Relaxed structures: Im-3m Li(110) on Pm-3n Nb3Te(110)

9 cells of Li(110) on 2 of Nb3Te(110), with [1-1-1] along [1-11]; the film is strained by +0.8% and +0.8% in the plane and −0.5% along its normal. The learned potential PET-MAD placed the film on the substrate, for up to three pairs of terminations. DFT then relaxed up to 6 Å on each side of the interface, with the rest of the substrate held and the rest of the film rigid, and the same atoms of each slab alone.

The interface (Li45Nb48Te16), relaxed in r2SCAN+rVV10:
109
Lattice="5.2535 7.4296 0 -5.2535 7.4296 0 0 0 38.4" pbc="T T F"
Te 0.001 0.013 6.878
Te 0.001 7.442 6.878
Te -2.631 11.133 6.883
Te 2.622 11.133 6.883
Nb -0.004 4.557 7.854
Nb -2.624 6.591 7.854
Nb 2.63 6.591 7.854
Nb -0.004 11.987 7.854
Nb -1.311 1.857 8.796
Nb 1.315 1.858 8.798
Nb -1.311 9.287 8.796
Nb 1.315 9.288 8.798
Nb -2.626 4.691 9.636
Nb 2.628 4.691 9.636
Nb -0.001 6.457 9.633
Nb -0.001 13.887 9.633
Te 0.001 3.717 10.599
Te -2.627 7.431 10.6
Te 2.627 7.431 10.6
Te 0.001 11.147 10.599
Nb 0 0.93 11.499
Nb 0 8.36 11.499
Nb -2.626 10.214 11.498
Nb 2.627 10.214 11.498
Nb -3.94 5.572 12.438
Nb -1.313 5.572 12.438
Nb 1.313 5.572 12.438
Nb 3.94 5.572 12.438
Nb 0 2.786 13.367
Nb -2.627 8.358 13.367
Nb 2.627 8.358 13.367
Nb 0 10.216 13.367
Te 0 0 14.296
Te -2.627 3.715 14.296
Te 2.627 3.715 14.296
Te 0 7.43 14.296
Nb 0 4.644 15.224
Nb -2.627 6.501 15.224
Nb 2.627 6.501 15.224
Nb 0 12.073 15.224
Nb -1.313 1.858 16.154
Nb 1.311 1.859 16.154
Nb -1.315 9.285 16.151
Nb 1.314 9.284 16.152
Nb -2.625 4.625 17.085
Nb 2.623 4.622 17.087
Nb 0.001 6.521 17.09
Nb -0.004 13.946 17.085
Te -0.002 3.695 18.009
Te -2.628 7.448 17.993
Te 2.628 7.45 18.002
Te -0.002 11.116 17.986
Nb 0.005 0.964 19.037
Nb -0.001 8.393 19.048
Nb -2.634 10.177 19.039
Nb 2.628 10.178 19.039
Nb -1.318 12.987 19.729
Nb 1.308 12.992 19.73
Nb -1.318 5.579 19.752
Nb 1.31 5.579 19.75
Nb -2.62 8.249 20.737
Nb 2.613 8.267 20.748
Nb 0.03 10.33 20.729
Nb -0.023 2.871 20.763
Li -0.017 0.022 21.744
Li -2.66 10.973 21.815
Li 2.654 11.042 21.826
Li -0.014 7.686 21.94
Li 2.626 6.08 22.448
Li 0 5.136 22.452
Li -2.677 6.062 22.463
Li -0.041 12.436 22.474
Li 3.95 8.998 23.679
Li -3.903 8.653 23.809
Li 1.44 9.627 23.796
Li -1.05 10.24 24.073
Li 1.723 3.92 24.515
Li -1.549 7.482 24.512
Li -1.124 4.258 24.636
Li 1.197 6.933 24.635
Li 4.079 6.235 24.718
Li 1.444 12.565 24.749
Li -0.231 2.764 26.891
Li 1.52 5.241 26.891
Li -1.398 6.067 26.891
Li -4.317 6.892 26.891
Li 3.271 7.718 26.891
Li 0.353 8.543 26.891
Li -2.566 9.369 26.891
Li 2.104 11.02 26.891
Li -0.815 11.845 26.891
Li 0.353 1.115 29.298
Li 2.105 3.592 29.298
Li -0.814 4.417 29.298
Li 3.856 6.068 29.298
Li 0.937 6.894 29.298
Li -1.982 7.72 29.298
Li 2.688 9.37 29.298
Li -0.23 10.196 29.298
Li 1.521 12.673 29.298
Li -0.233 2.767 31.652
Li 1.519 5.243 31.652
Li -1.4 6.069 31.652
Li -4.319 6.894 31.652
Li 3.27 7.72 31.652
Li 0.351 8.545 31.652
Li -2.567 9.371 31.652
Li 2.102 11.022 31.652
Li -0.816 11.847 31.652

The strained slab of Im-3m Li(110) alone (Li45), relaxed in r2SCAN+rVV10:
45
Lattice="5.2535 7.4296 0 -5.2535 7.4296 0 0 0 23.04" pbc="T T F"
Li -0.247 2.741 6.762
Li 1.504 5.217 6.762
Li -1.414 6.043 6.762
Li -4.333 6.868 6.762
Li 3.256 7.694 6.762
Li 0.337 8.519 6.762
Li -2.581 9.345 6.762
Li 2.088 10.996 6.762
Li -0.83 11.821 6.762
Li 0.341 1.09 9.114
Li 2.092 3.566 9.114
Li -0.827 4.392 9.114
Li 3.843 6.043 9.114
Li 0.924 6.868 9.114
Li -1.994 7.694 9.114
Li 2.676 9.345 9.114
Li -0.243 10.17 9.114
Li 1.508 12.647 9.114
Li -0.244 2.738 11.517
Li 1.507 5.215 11.517
Li -1.412 6.04 11.517
Li -4.33 6.865 11.517
Li 3.258 7.691 11.517
Li 0.34 8.517 11.517
Li -2.579 9.342 11.517
Li 2.091 10.993 11.517
Li -0.828 11.819 11.517
Li 0.34 1.089 13.924
Li 2.091 3.565 13.924
Li -0.827 4.391 13.924
Li 3.843 6.042 13.924
Li 0.924 6.867 13.924
Li -1.995 7.693 13.924
Li 2.675 9.344 13.924
Li -0.243 10.169 13.924
Li 1.508 12.646 13.924
Li -0.246 2.74 16.278
Li 1.506 5.216 16.278
Li -1.413 6.042 16.278
Li -4.332 6.868 16.278
Li 3.257 7.693 16.278
Li 0.338 8.519 16.278
Li -2.581 9.344 16.278
Li 2.089 10.995 16.278
Li -0.829 11.821 16.278

The interface (Li45Nb48Te16), relaxed in r2SCAN+rVV10:
109
Lattice="5.2535 7.4296 0 -5.2535 7.4296 0 0 0 40.32" pbc="T T F"
Te -0.001 0.01 7.449
Te -0.001 7.44 7.449
Nb 0 4.583 8.536
Nb -2.628 6.71 8.459
Nb 2.625 6.71 8.459
Nb 0 12.013 8.536
Nb -1.308 1.865 9.425
Nb 1.312 1.864 9.425
Nb -1.308 9.294 9.425
Nb 1.312 9.294 9.425
Nb -2.627 4.687 10.124
Nb 2.627 4.687 10.124
Nb -0.001 6.452 10.216
Nb -0.001 13.881 10.216
Te 0.001 3.719 11.229
Te -2.627 7.42 11.217
Te 2.627 7.42 11.217
Te 0.001 11.148 11.229
Nb 0 0.928 12.101
Nb 0 8.357 12.101
Nb -2.626 10.228 12.081
Nb 2.628 10.228 12.081
Nb -3.94 5.572 13.038
Nb -1.313 5.572 13.038
Nb 1.313 5.572 13.038
Nb 3.94 5.572 13.038
Nb 0 2.786 13.967
Nb -2.627 8.358 13.967
Nb 2.627 8.358 13.967
Nb 0 10.216 13.967
Te 0 0 14.896
Te -2.627 3.715 14.896
Te 2.627 3.715 14.896
Te 0 7.43 14.896
Nb 0 4.644 15.824
Nb -2.627 6.501 15.824
Nb 2.627 6.501 15.824
Nb 0 12.073 15.824
Nb 1.313 9.28 16.75
Nb 3.938 9.281 16.75
Nb 1.311 1.854 16.752
Nb -1.317 9.281 16.756
Nb -2.627 4.622 17.674
Nb 2.627 4.626 17.674
Nb -0.003 6.506 17.703
Nb 0 13.931 17.698
Te -0.004 3.697 18.593
Te -2.629 7.431 18.602
Te 2.623 7.434 18.597
Te 0.003 11.123 18.584
Nb -2.635 10.19 19.542
Nb 2.63 10.18 19.543
Nb -0.001 0.942 19.62
Nb -0.003 8.38 19.642
Nb -1.316 5.569 20.399
Nb 1.312 5.569 20.403
Nb 3.929 5.566 20.383
Nb 1.311 12.995 20.384
Nb 0.037 2.834 21.316
Nb -2.61 8.336 21.29
Nb 2.564 8.307 21.3
Nb -0.024 10.314 21.307
Te 2.642 11.116 22.297
Te -2.609 11.151 22.344
Li -0.003 0.027 22.379
Li -0.072 7.475 22.556
Li -2.631 6.223 23.304
Li -0.102 12.35 23.308
Li 0.055 4.686 23.386
Li 2.532 6.378 23.353
Li -3.713 9.174 23.899
Li 3.928 9.253 23.879
Li 1.14 9.541 23.901
Li -1.259 9.063 25.37
Li -2.162 3.937 25.641
Li 4.504 7.105 25.65
Li 2.498 4.643 25.694
Li -0.157 6.178 25.849
Li -3.215 6.872 25.979
Li 1.917 8.258 26.046
Li 0.258 11.626 26.072
Li 0.374 2.536 26.162
Li 0.229 4.22 28.306
Li -2.689 5.046 28.306
Li 1.981 6.697 28.306
Li -0.938 7.522 28.306
Li -3.857 8.348 28.306
Li 3.732 9.173 28.306
Li 0.813 9.999 28.306
Li -2.105 10.824 28.306
Li -0.354 13.301 28.306
Li 0.814 2.571 30.713
Li -2.105 3.396 30.713
Li 2.565 5.047 30.713
Li -0.354 5.873 30.713
Li -3.272 6.699 30.713
Li 4.316 7.524 30.713
Li 1.398 8.35 30.713
Li -1.521 9.175 30.713
Li 0.23 11.652 30.713
Li 0.228 4.222 33.067
Li -2.691 5.048 33.067
Li 1.979 6.699 33.067
Li -0.939 7.524 33.067
Li -3.858 8.35 33.067
Li 3.73 9.175 33.067
Li 0.812 10.001 33.067
Li -2.107 10.826 33.067
Li -0.356 13.303 33.067

The interface (Li45Nb48Te16), relaxed in r2SCAN+rVV10:
109
Lattice="5.2535 7.4296 0 -5.2535 7.4296 0 0 0 38.4" pbc="T T F"
Nb -0.005 4.511 6.671
Nb -2.632 6.644 6.673
Nb 2.621 6.644 6.673
Nb -0.005 11.941 6.671
Nb -1.316 1.863 7.592
Nb -3.941 9.283 7.591
Nb -1.316 9.292 7.592
Nb 1.313 9.283 7.591
Nb -2.627 4.706 8.254
Nb 2.627 4.706 8.254
Nb 0 6.444 8.251
Nb 0 13.874 8.251
Te 0.003 3.721 9.377
Te -2.624 7.426 9.379
Te 2.629 7.426 9.379
Te 0.003 11.151 9.377
Nb 0.002 0.913 10.214
Nb 0.002 8.342 10.214
Nb -2.625 10.233 10.214
Nb 2.629 10.233 10.214
Nb -3.939 5.573 11.174
Nb -1.312 5.572 11.172
Nb 1.314 5.573 11.174
Nb -1.312 13.002 11.172
Nb 0 2.786 12.094
Nb -2.627 8.358 12.094
Nb 2.627 8.358 12.094
Nb 0 10.216 12.094
Te 0 0 13.022
Te -2.627 3.715 13.022
Te 2.627 3.715 13.022
Te 0 7.43 13.022
Nb 0 4.644 13.951
Nb -2.627 6.501 13.951
Nb 2.627 6.501 13.951
Nb 0 12.073 13.951
Nb -1.313 1.857 14.88
Nb 1.313 1.857 14.88
Nb -1.313 9.287 14.88
Nb 1.313 9.287 14.88
Nb -2.625 4.644 15.797
Nb 2.627 4.647 15.797
Nb 0 6.496 15.797
Nb -0.002 13.93 15.797
Te 0 3.687 16.729
Te -2.625 7.446 16.736
Te 2.626 7.457 16.728
Te -0.002 11.128 16.734
Nb 0.009 0.945 17.688
Nb -0.003 8.383 17.68
Nb -2.624 10.19 17.683
Nb 2.618 10.198 17.688
Nb -1.322 5.554 18.51
Nb 1.312 5.572 18.504
Nb 3.945 5.588 18.509
Nb 1.312 13 18.527
Nb 0 2.808 19.489
Nb -2.591 8.341 19.509
Nb 2.626 8.332 19.488
Nb -0.038 10.235 19.506
Te 2.577 3.789 20.412
Te 0.046 7.357 20.407
Te -0.003 0.014 20.466
Te 2.627 11.126 20.468
Li -2.713 6.222 21.462
Li 0.026 12.348 21.468
Li 0.035 4.652 21.765
Li 2.547 6.493 21.778
Li -3.82 9.035 22.183
Li 3.938 9.275 22.152
Li 1.193 9.515 22.177
Li -1.565 10.545 22.642
Li -1.015 7.891 22.701
Li 4.557 7.465 24.443
Li -1.888 3.619 24.457
Li -3.038 6.838 24.59
Li 0.449 11.66 24.57
Li 0.949 2.698 24.694
Li 2.761 5.086 24.674
Li -0.072 5.97 24.706
Li 1.715 8.381 24.68
Li -1.297 9.26 24.979
Li 0.442 4.293 27.061
Li -2.476 5.119 27.061
Li 2.193 6.77 27.061
Li -0.725 7.596 27.061
Li -3.644 8.421 27.061
Li 3.945 9.247 27.061
Li 1.026 10.072 27.061
Li -1.893 10.898 27.061
Li -0.141 13.374 27.061
Li 1.027 2.644 29.468
Li -1.892 3.47 29.468
Li 2.778 5.121 29.468
Li -0.141 5.946 29.468
Li -3.059 6.772 29.468
Li 4.529 7.598 29.468
Li 1.61 8.423 29.468
Li -1.308 9.249 29.468
Li 0.443 11.725 29.468
Li 0.441 4.296 31.822
Li -2.478 5.121 31.822
Li 2.192 6.772 31.822
Li -0.727 7.598 31.822
Li -3.645 8.423 31.822
Li 3.943 9.249 31.822
Li 1.024 10.074 31.822
Li -1.894 10.9 31.822
Li -0.143 13.376 31.822
